Relaxed structures: PtNO2F6

In PtNO2F6, every Pt atom was replaced by Ni or Pd. Each began in the structure of PtNO2F6, and the atoms and the lattice relaxed within its symmetry.

PtNO2F6 (Cmmm), spin-polarized, relaxed in rev-vdW-DF2 (VASP):
{"group": "Cmmm", "cell": {"a": 6.647, "b": 6.996, "c": 5.552}, "sites": [["F", "4g", 0.2117, 0.5, 0], ["F", "8n", 0, 0.1909, 0.249], ["N", "2c", 0, 0.5, 0.5], ["O", "4h", 0.1713, 0.5, 0.5], ["Pt", "2a", 0, 0, 0]]}

NiNO2F6 (Cmmm), spin-polarized, relaxed in rev-vdW-DF2 (VASP):
{"group": "Cmmm", "cell": {"a": 6.382, "b": 6.75, "c": 5.444}, "sites": [["F", "4g", 0.2219, 0.5, 0], ["F", "8n", 0, 0.1851, 0.2339], ["N", "2c", 0, 0.5, 0.5], ["Ni", "2a", 0, 0, 0], ["O", "4h", 0.1784, 0.5, 0.5]]}

PdNO2F6 (Cmmm), spin-polarized, relaxed in rev-vdW-DF2 (VASP):
{"group": "Cmmm", "cell": {"a": 6.558, "b": 6.965, "c": 5.522}, "sites": [["F", "4g", 0.2114, 0.5, 0], ["F", "8n", 0, 0.1902, 0.2463], ["N", "2c", 0, 0.5, 0.5], ["O", "4h", 0.1736, 0.5, 0.5], ["Pd", "2a", 0, 0, 0]]}

NiNO2F6 (Cmmm), held on the lattice of PtNO2F6, spin-polarized, relaxed in r2SCAN+D3(BJ) (VASP):
{"group": "Cmmm", "cell": {"a": 6.537, "b": 6.878, "c": 5.537}, "sites": [["F", "4g", 0.2313, 0.5, 0], ["F", "8n", 0, 0.1807, 0.2285], ["N", "2c", 0, 0.5, 0.5], ["Ni", "2a", 0, 0, 0], ["O", "4h", 0.1732, 0.5, 0.5]]}

NiNO2F6 (Cmmm), held on the lattice of PtNO2F6, spin-polarized, relaxed in rev-vdW-DF2 (VASP):
{"group": "Cmmm", "cell": {"a": 6.647, "b": 6.996, "c": 5.552}, "sites": [["F", "4g", 0.2324, 0.5, 0], ["F", "8n", 0, 0.1793, 0.2298], ["N", "2c", 0, 0.5, 0.5], ["Ni", "2a", 0, 0, 0], ["O", "4h", 0.1714, 0.5, 0.5]]}
